Relaxed structures from a DFT study of the etch step (*Si)2SiCl2 + HF(g) → (*Si)SiCl2F + *SiH (HF breaking the Si-Si back bond; once the site has reacted with 1 Cl2) on Si(100)-(2×1), with one Cl on each dimer atom

They can include metastable forms, forms that only their symmetry keeps from distorting, and reference structures, such as a clean host or a free molecule. Many lattices were held, and may come from another functional. Learned potentials proposed many of the starting structures, and made any amorphous part.

A slab (10 Cl, 1 F, 17 H and 56 Si atoms), relaxed in r2SCAN+rVV10 with the first 32 atoms held:
84
Lattice="10.8715 0 0 0 10.8715 0 0 0 25" pbc="T T F"
H 0.805 0.805 6.004
H 6.24 0.804 6
H 1.913 1.913 6.004
H 7.35 1.914 6
H 3.523 3.523 6.004
H 8.958 3.522 6
H 4.63 4.63 6.004
H 10.068 4.632 6
H 0.804 6.24 6
H 6.241 6.241 6.004
H 1.914 7.35 6
H 7.348 7.348 6.004
H 3.522 8.958 6
H 8.959 8.959 6.004
H 4.632 10.068 6
H 10.066 10.066 6.004
Si 0 0 6.927
Si 5.436 0 6.927
Si 2.718 2.718 6.927
Si 8.154 2.718 6.927
Si 0 5.436 6.927
Si 5.436 5.436 6.927
Si 2.718 8.154 6.927
Si 8.154 8.154 6.927
Si 4.077 1.359 8.286
Si 9.513 1.359 8.286
Si 1.359 4.077 8.286
Si 6.795 4.077 8.286
Si 4.077 6.795 8.286
Si 9.513 6.795 8.286
Si 1.359 9.513 8.286
Si 6.795 9.513 8.286
Si 2.723 0.005 9.623
Si 8.133 0.024 9.636
Si 5.462 2.706 9.642
Si 2.692 5.448 9.641
Si 0.022 8.127 9.636
Si 5.431 8.148 9.622
Si 10.848 2.744 9.664
Si 8.176 5.411 9.665
Si 4.077 4.078 10.928
Si 9.511 9.509 10.906
Si 1.367 1.372 10.955
Si 6.786 6.783 10.958
Si 4.078 9.512 10.97
Si 6.815 1.384 11.067
Si 9.512 4.077 11.125
Si 1.339 6.768 11.068
Si 10.82 0.032 12.236
Si 8.207 8.117 12.244
Si 2.806 2.673 12.285
Si 5.346 5.481 12.289
Si 2.676 8.229 12.347
Si 5.482 10.793 12.347
Si 8.096 2.767 12.54
Si 0.057 5.389 12.542
Si 1.228 9.548 13.646
Si 4.064 1.212 13.658
Si 4.092 6.945 13.667
Si 6.927 9.474 13.654
Si 9.578 1.344 13.765
Si 1.586 3.973 13.797
Si 6.574 4.187 13.796
Si 9.446 6.805 13.776
Si 2.226 0.363 14.894
Si 0.592 2.161 14.947
Si 5.936 7.783 14.904
Si 10.345 8.655 14.93
Si 8.687 10.368 14.932
Si 7.569 5.984 14.974
Si 5.261 2.632 15.067
Si 2.899 5.522 15.079
Cl 6.844 2.083 16.233
Cl 1.302 6.05 16.236
Cl 3.752 2.65 16.517
Cl 4.415 5.504 16.519
Cl 5.526 8.538 16.772
Cl 2.64 10.482 16.761
Cl 0.019 2.553 16.913
Cl 8.072 5.563 16.926
Cl 10.71 8.514 16.949
Cl 8.345 10.52 16.956
H 1.469 3.683 18.245
F 2.084 4.101 18.802

A slab (10 Cl, 1 F, 17 H and 56 Si atoms), relaxed in r2SCAN+rVV10 with the first 32 atoms held:
84
Lattice="10.8715 0 0 0 10.8715 0 0 0 25" pbc="T T F"
H 0.805 0.805 6.004
H 6.24 0.804 6
H 1.913 1.913 6.004
H 7.35 1.914 6
H 3.523 3.523 6.004
H 8.958 3.522 6
H 4.63 4.63 6.004
H 10.068 4.632 6
H 0.804 6.24 6
H 6.241 6.241 6.004
H 1.914 7.35 6
H 7.348 7.348 6.004
H 3.522 8.958 6
H 8.959 8.959 6.004
H 4.632 10.068 6
H 10.066 10.066 6.004
Si 0 0 6.927
Si 5.436 0 6.927
Si 2.718 2.718 6.927
Si 8.154 2.718 6.927
Si 0 5.436 6.927
Si 5.436 5.436 6.927
Si 2.718 8.154 6.927
Si 8.154 8.154 6.927
Si 4.077 1.359 8.286
Si 9.513 1.359 8.286
Si 1.359 4.077 8.286
Si 6.795 4.077 8.286
Si 4.077 6.795 8.286
Si 9.513 6.795 8.286
Si 1.359 9.513 8.286
Si 6.795 9.513 8.286
Si 8.133 0.024 9.642
Si 5.461 2.702 9.637
Si 2.689 5.453 9.644
Si 0.02 8.131 9.635
Si 5.428 8.157 9.626
Si 2.725 10.87 9.624
Si 10.862 2.738 9.663
Si 8.171 5.41 9.656
Si 4.075 4.069 10.921
Si 6.778 6.779 10.948
Si 9.518 9.513 10.914
Si 1.383 1.366 10.962
Si 4.071 9.513 10.99
Si 6.803 1.381 11.07
Si 9.514 4.076 11.098
Si 1.341 6.786 11.072
Si 10.838 0.03 12.248
Si 8.2 8.11 12.232
Si 2.83 2.665 12.298
Si 5.331 5.479 12.275
Si 2.678 8.234 12.383
Si 5.452 10.813 12.377
Si 8.111 2.763 12.51
Si 0.037 5.398 12.513
Si 6.891 9.445 13.632
Si 1.521 3.933 13.746
Si 4.034 6.864 13.69
Si 1.272 9.601 13.694
Si 4.11 1.277 13.753
Si 9.543 1.31 13.752
Si 6.631 4.231 13.751
Si 9.474 6.842 13.772
Si 0.513 2.181 14.944
Si 5.909 7.727 14.863
Si 10.374 8.692 14.938
Si 8.647 10.323 14.916
Si 2.213 0.468 14.958
Si 7.606 6.005 14.963
Si 5.511 2.64 15.099
Si 2.677 5.511 15.075
F 2.735 8.227 15.816
Cl 7.337 2.227 15.986
Cl 0.891 5.896 16.043
H 3.487 8.418 16.359
Cl 3.941 5.508 16.709
Cl 4.368 2.589 16.806
Cl 5.478 8.456 16.787
Cl 2.501 0.006 16.948
Cl 0.003 2.612 16.893
Cl 8.035 5.605 16.937
Cl 8.173 10.381 16.926
Cl 10.759 8.594 16.958

A slab (10 Cl, 1 F, 17 H and 56 Si atoms), relaxed in r2SCAN+rVV10 with the first 32 atoms held:
84
Lattice="10.8715 0 0 0 10.8715 0 0 0 25" pbc="T T F"
H 0.805 0.805 6.004
H 6.24 0.804 6
H 1.913 1.913 6.004
H 7.35 1.914 6
H 3.523 3.523 6.004
H 8.958 3.522 6
H 4.63 4.63 6.004
H 10.068 4.632 6
H 0.804 6.24 6
H 6.241 6.241 6.004
H 1.914 7.35 6
H 7.348 7.348 6.004
H 3.522 8.958 6
H 8.959 8.959 6.004
H 4.632 10.068 6
H 10.066 10.066 6.004
Si 0 0 6.927
Si 5.436 0 6.927
Si 2.718 2.718 6.927
Si 8.154 2.718 6.927
Si 0 5.436 6.927
Si 5.436 5.436 6.927
Si 2.718 8.154 6.927
Si 8.154 8.154 6.927
Si 4.077 1.359 8.286
Si 9.513 1.359 8.286
Si 1.359 4.077 8.286
Si 6.795 4.077 8.286
Si 4.077 6.795 8.286
Si 9.513 6.795 8.286
Si 1.359 9.513 8.286
Si 6.795 9.513 8.286
Si 2.724 0.003 9.623
Si 8.133 0.024 9.637
Si 5.463 2.706 9.641
Si 2.691 5.449 9.639
Si 0.021 8.128 9.636
Si 5.433 8.147 9.624
Si 10.847 2.744 9.663
Si 8.175 5.411 9.667
Si 4.078 4.081 10.924
Si 9.511 9.51 10.907
Si 1.366 1.371 10.951
Si 6.785 6.781 10.963
Si 4.082 9.512 10.97
Si 6.817 1.385 11.067
Si 9.51 4.076 11.125
Si 1.338 6.768 11.066
Si 10.817 0.035 12.237
Si 8.209 8.118 12.247
Si 2.805 2.676 12.273
Si 5.34 5.482 12.294
Si 2.679 8.227 12.344
Si 5.486 10.794 12.349
Si 8.097 2.763 12.545
Si 0.055 5.388 12.54
Si 4.063 1.22 13.647
Si 1.237 9.554 13.639
Si 4.082 6.942 13.676
Si 6.926 9.471 13.658
Si 9.581 1.343 13.775
Si 1.577 3.96 13.785
Si 6.575 4.19 13.797
Si 9.448 6.803 13.781
Si 2.229 0.375 14.882
Si 5.93 7.784 14.911
Si 10.356 8.661 14.919
Si 8.687 10.365 14.937
Si 0.589 2.163 14.966
Si 7.565 5.986 14.978
Si 5.258 2.635 15.063
Si 2.866 5.518 15.074
Cl 6.836 2.055 16.22
Cl 1.214 5.992 16.197
Cl 3.748 2.665 16.514
Cl 4.333 5.541 16.556
Cl 2.688 10.489 16.738
Cl 5.539 8.532 16.779
Cl 0.094 2.564 16.923
Cl 8.063 5.563 16.93
Cl 10.739 8.544 16.96
Cl 8.35 10.508 16.963
H 1.966 7.999 17.897
F 2.658 7.829 18.494

A slab (10 Cl, 1 F, 17 H and 56 Si atoms), relaxed in r2SCAN+rVV10 with the first 32 atoms held:
84
Lattice="10.8715 0 0 0 10.8715 0 0 0 25" pbc="T T F"
H 0.805 0.805 6.004
H 6.24 0.804 6
H 1.913 1.913 6.004
H 7.35 1.914 6
H 3.523 3.523 6.004
H 8.958 3.522 6
H 4.63 4.63 6.004
H 10.068 4.632 6
H 0.804 6.24 6
H 6.241 6.241 6.004
H 1.914 7.35 6
H 7.348 7.348 6.004
H 3.522 8.958 6
H 8.959 8.959 6.004
H 4.632 10.068 6
H 10.066 10.066 6.004
Si 0 0 6.927
Si 5.436 0 6.927
Si 2.718 2.718 6.927
Si 8.154 2.718 6.927
Si 0 5.436 6.927
Si 5.436 5.436 6.927
Si 2.718 8.154 6.927
Si 8.154 8.154 6.927
Si 4.077 1.359 8.286
Si 9.513 1.359 8.286
Si 1.359 4.077 8.286
Si 6.795 4.077 8.286
Si 4.077 6.795 8.286
Si 9.513 6.795 8.286
Si 1.359 9.513 8.286
Si 6.795 9.513 8.286
Si 8.133 0.013 9.641
Si 0.003 2.73 9.646
Si 5.437 2.695 9.646
Si 8.2 5.403 9.622
Si 2.686 5.457 9.645
Si 0.022 8.113 9.639
Si 5.415 8.182 9.629
Si 2.718 0.024 9.66
Si 4.059 4.082 10.936
Si 6.842 6.811 10.865
Si 9.522 9.497 10.91
Si 1.373 1.418 11.019
Si 4.063 9.533 11.037
Si 6.777 1.348 11.059
Si 9.544 4.066 11.055
Si 1.34 6.771 11.092
Si 5.491 5.449 12.141
Si 8.16 8.144 12.241
Si 0.001 10.836 12.245
Si 8.184 2.688 12.402
Si 2.725 2.821 12.407
Si 2.712 8.177 12.412
Si 10.851 5.407 12.524
Si 5.408 10.864 12.461
Si 4.156 6.725 13.547
Si 6.8 4.159 13.59
Si 9.475 1.176 13.681
Si 9.423 6.842 13.749
Si 6.792 9.385 13.697
Si 1.293 9.543 13.736
Si 3.995 1.403 13.764
Si 1.293 3.988 13.944
H 3.315 5.605 14.034
Si 0.336 2.054 14.936
Si 5.396 2.885 14.925
Si 7.608 5.914 14.931
Si 5.875 7.58 14.901
Si 10.344 8.644 14.939
Si 8.582 10.253 14.934
Si 2.177 0.473 14.968
Si 1.456 5.157 16.035
F 10.765 5.495 16.057
Cl 6.559 1.826 16.215
Cl 4.454 4.236 16.157
Cl 2.442 6.945 16.157
Cl 10.403 2.258 16.823
Cl 5.437 8.125 16.834
Cl 2.691 0.02 16.909
Cl 7.907 5.371 16.887
Cl 10.646 8.365 16.953
Cl 8.216 10.372 16.959
Cl 1.805 4.286 17.839

A slab (10 Cl, 1 F, 17 H and 56 Si atoms), relaxed in r2SCAN+rVV10 with the first 32 atoms held:
84
Lattice="10.8715 0 0 0 10.8715 0 0 0 25" pbc="T T F"
H 0.805 0.805 6.004
H 6.24 0.804 6
H 1.913 1.913 6.004
H 7.35 1.914 6
H 3.523 3.523 6.004
H 8.958 3.522 6
H 4.63 4.63 6.004
H 10.068 4.632 6
H 0.804 6.24 6
H 6.241 6.241 6.004
H 1.914 7.35 6
H 7.348 7.348 6.004
H 3.522 8.958 6
H 8.959 8.959 6.004
H 4.632 10.068 6
H 10.066 10.066 6.004
Si 0 0 6.927
Si 5.436 0 6.927
Si 2.718 2.718 6.927
Si 8.154 2.718 6.927
Si 0 5.436 6.927
Si 5.436 5.436 6.927
Si 2.718 8.154 6.927
Si 8.154 8.154 6.927
Si 4.077 1.359 8.286
Si 9.513 1.359 8.286
Si 1.359 4.077 8.286
Si 6.795 4.077 8.286
Si 4.077 6.795 8.286
Si 9.513 6.795 8.286
Si 1.359 9.513 8.286
Si 6.795 9.513 8.286
Si 8.143 0.018 9.641
Si 5.457 2.717 9.644
Si 10.851 2.729 9.629
Si 2.697 5.474 9.646
Si 0.045 8.136 9.64
Si 5.417 8.149 9.642
Si 2.75 10.829 9.638
Si 8.122 5.437 9.651
Si 1.362 1.332 10.9
Si 4.084 4.11 10.933
Si 9.541 9.512 10.914
Si 9.474 4.072 11.006
Si 6.732 6.784 11.009
Si 6.792 1.362 11.053
Si 1.394 6.831 11.096
Si 4.079 9.46 11.064
Si 2.733 2.704 12.176
Si 8.178 8.161 12.226
Si 10.828 5.439 12.342
Si 0.029 10.863 12.262
Si 8.151 2.726 12.44
Si 5.338 5.44 12.41
Si 5.46 10.815 12.401
Si 2.756 8.174 12.58
Si 1.389 4.047 13.521
Si 3.999 1.329 13.595
Si 9.622 1.354 13.689
Si 6.751 4.139 13.738
Si 9.471 6.831 13.665
Si 6.987 9.545 13.696
Si 1.32 9.612 13.815
Si 4.207 6.858 13.995
H 2.354 4.975 14.146
Si 2.182 0.642 14.948
Si 0.51 2.362 14.864
Si 5.297 2.716 14.907
Si 7.709 5.928 14.938
Si 10.367 8.605 14.903
Si 8.807 10.418 14.933
Si 6.175 7.788 14.957
Cl 3.796 3.604 16.004
Si 3.22 6.535 16.148
F 1.813 5.801 16.246
Cl 6.353 1.631 16.273
Cl 2.846 8.51 16.482
Cl 0.007 2.979 16.755
Cl 8.106 5.351 16.87
Cl 10.526 7.987 16.858
Cl 6.181 8.521 16.887
Cl 2.63 0.582 16.961
Cl 8.805 10.822 16.957
Cl 4.284 6.02 17.807

A slab (10 Cl, 1 F, 17 H and 56 Si atoms), relaxed in r2SCAN+rVV10 with the first 32 atoms held:
84
Lattice="10.8715 0 0 0 10.8715 0 0 0 25" pbc="T T F"
H 0.805 0.805 6.004
H 6.24 0.804 6
H 1.913 1.913 6.004
H 7.35 1.914 6
H 3.523 3.523 6.004
H 8.958 3.522 6
H 4.63 4.63 6.004
H 10.068 4.632 6
H 0.804 6.24 6
H 6.241 6.241 6.004
H 7.348 7.348 6.004
H 1.914 7.35 6
H 3.522 8.958 6
H 8.959 8.959 6.004
H 4.632 10.068 6
H 10.066 10.066 6.004
Si 0 0 6.927
Si 5.436 0 6.927
Si 2.718 2.718 6.927
Si 8.154 2.718 6.927
Si 0 5.436 6.927
Si 5.436 5.436 6.927
Si 2.718 8.154 6.927
Si 8.154 8.154 6.927
Si 4.077 1.359 8.286
Si 9.513 1.359 8.286
Si 1.359 4.077 8.286
Si 6.795 4.077 8.286
Si 4.077 6.795 8.286
Si 9.513 6.795 8.286
Si 1.359 9.513 8.286
Si 6.795 9.513 8.286
Si 8.142 0.012 9.64
Si 5.451 2.695 9.642
Si 8.191 5.405 9.633
Si 2.678 5.458 9.64
Si 0.02 8.118 9.649
Si 5.427 8.166 9.617
Si 2.72 0.018 9.66
Si 10.864 2.742 9.65
Si 4.064 4.088 10.912
Si 6.836 6.811 10.891
Si 9.526 9.51 10.93
Si 1.378 1.434 11.003
Si 4.067 9.491 11.008
Si 6.808 1.362 11.058
Si 9.515 4.06 11.078
Si 1.317 6.745 11.096
Si 10.859 0.029 12.248
Si 5.454 5.454 12.158
Si 8.177 8.136 12.266
Si 2.764 2.815 12.379
Si 2.698 8.149 12.392
Si 5.446 10.824 12.377
Si 8.165 2.709 12.48
Si 10.824 5.382 12.547
Si 6.717 4.185 13.644
Si 4.188 6.784 13.579
Si 1.292 9.557 13.648
Si 4.053 1.327 13.653
Si 6.854 9.455 13.686
Si 9.527 1.237 13.779
Si 9.406 6.832 13.816
Si 1.333 3.954 13.926
H 3.554 5.727 14.415
Si 2.279 0.405 14.888
Si 5.397 2.742 14.916
Si 5.873 7.714 14.874
Si 10.395 8.676 14.911
Si 0.495 2.015 14.995
Si 7.505 5.972 14.958
F 1.568 6.909 14.961
Si 8.64 10.271 14.962
Si 1.526 5.493 15.722
Cl 6.797 1.821 16.086
Cl 4.143 3.556 16.308
Cl 10.5 5.25 16.439
Cl 5.273 8.215 16.772
Cl 2.905 10.814 16.788
Cl 0.106 8.527 16.886
Cl 0.083 2.095 17.015
Cl 7.488 5.435 16.953
Cl 8.265 10.274 16.995
Cl 2.597 5.871 17.403
